Relaxed surfaces of ZrOs2 (P63/mmc)

Miller indices refer to the conventional cell with roughly a = 5.2 Å, c = 8.5 Å. A slab's termination, or an adsorbate's site, needn't be the most stable one. Unless it was free, the lattice is the bulk crystal's, which may come from another functional.

A (10-10) slab (16 Os and 8 Zr atoms), relaxed in RPBE:
24
Lattice="5.246 0 0 0 8.6454 0 0 0 22.6766" pbc="T T F"
Os 2.623 6.484 7.512
Zr 0 4.849 7.685
Zr 0 8.119 7.685
Os 1.213 2.161 8.439
Os 4.033 2.161 8.439
Os 2.623 4.337 8.861
Os 2.623 8.631 8.861
Os 1.273 6.484 9.791
Os 3.973 6.484 9.791
Zr 0 0.59 10.648
Zr 0 3.733 10.648
Os 2.623 2.161 10.653
Zr 2.623 4.912 12.028
Os 0 6.484 12.024
Zr 2.623 8.056 12.028
Os 1.35 2.161 12.886
Os 3.896 2.161 12.886
Os 0 0.014 13.816
Os 0 4.308 13.816
Os 1.41 6.484 14.238
Os 3.836 6.484 14.238
Zr 2.623 0.526 14.991
Zr 2.623 3.796 14.991
Os 0 2.161 15.165

A (10-10) slab with O added as an adsorbate (1 O, 32 Os and 16 Zr atoms), relaxed in RPBE with the first 24 atoms held:
49
Lattice="5.246 8.6454 0 -5.246 8.6454 0 0 0 22.6766" pbc="T T F"
Os -2.623 6.484 6.262
Os 2.623 6.484 6.262
Zr 0 4.849 6.435
Zr 0 8.119 6.435
Zr 0 13.494 6.435
Zr 0 16.765 6.435
Os -1.213 2.161 7.189
Os 1.213 2.161 7.189
Os -1.213 10.807 7.189
Os 1.213 10.807 7.189
Os -2.623 4.337 7.611
Os 2.623 4.337 7.611
Os -2.623 8.631 7.611
Os 2.623 8.631 7.611
Os -1.273 6.484 8.541
Os 1.273 6.484 8.541
Os -1.273 15.129 8.541
Os 1.273 15.129 8.541
Zr 0 0.59 9.398
Zr 0 3.733 9.398
Zr 0 9.235 9.398
Os -2.623 10.807 9.403
Os 2.623 10.807 9.403
Zr 0 12.379 9.398
Zr -2.628 4.904 10.803
Zr 2.607 4.93 10.776
Os -0.068 6.534 10.781
Zr -2.639 8.041 10.773
Zr 2.617 8.066 10.797
Os -0.066 15.074 10.784
Os -1.238 10.805 11.548
Os -1.271 2.166 11.612
Os -3.861 10.806 11.585
Os 1.421 10.805 11.735
Os -0.026 4.335 12.425
Os 5.212 8.624 12.391
Os -0.049 8.669 12.607
Os -0.048 12.941 12.609
Os -3.705 6.478 12.945
Os 1.541 6.487 12.941
Os -1.269 6.485 13.058
Os -1.269 15.121 13.067
Zr -2.774 9.212 13.717
Zr -2.76 12.395 13.721
Zr 2.709 9.221 13.796
Zr 2.703 12.38 13.803
Os 0.012 2.158 13.948
Os -0.194 10.802 13.915
O 3.362 10.795 15.012

A (10-10) slab with O added as an adsorbate (1 O, 32 Os and 16 Zr atoms), relaxed in RPBE with the first 24 atoms held:
49
Lattice="5.246 8.6454 0 -5.246 8.6454 0 0 0 22.6766" pbc="T T F"
Os -2.623 6.484 6.262
Os 2.623 6.484 6.262
Zr 0 4.849 6.435
Zr 0 8.119 6.435
Zr 0 13.494 6.435
Zr 0 16.765 6.435
Os -1.213 2.161 7.189
Os 1.213 2.161 7.189
Os -1.213 10.807 7.189
Os 1.213 10.807 7.189
Os -2.623 4.337 7.611
Os 2.623 4.337 7.611
Os -2.623 8.631 7.611
Os 2.623 8.631 7.611
Os -1.273 6.484 8.541
Os 1.273 6.484 8.541
Os -1.273 15.129 8.541
Os 1.273 15.129 8.541
Zr 0 0.59 9.398
Zr 0 3.733 9.398
Zr 0 9.235 9.398
Os -2.623 10.807 9.403
Os 2.623 10.807 9.403
Zr 0 12.379 9.398
Zr -2.623 4.889 10.795
Zr 2.623 4.935 10.782
Os 0 6.483 10.778
Zr -2.623 8.033 10.781
Zr 2.623 8.079 10.795
Os 0 15.129 10.778
Os 1.298 2.162 11.527
Os -1.298 10.808 11.527
Os 1.34 10.807 11.69
Os 3.906 10.807 11.69
Os 0.002 0.003 12.515
Os 0 4.32 12.518
Os -0.002 8.648 12.515
Os 0 12.965 12.518
Os -3.833 6.467 12.998
Os -1.413 6.467 12.998
Os 1.413 6.502 12.997
Os 3.833 6.502 12.997
Zr -2.623 9.198 13.73
Zr -2.623 12.414 13.731
Zr 2.623 9.257 13.819
Zr 2.623 12.357 13.819
Os 0.287 2.162 13.913
Os -0.287 10.807 13.913
O 2.623 10.807 15.107
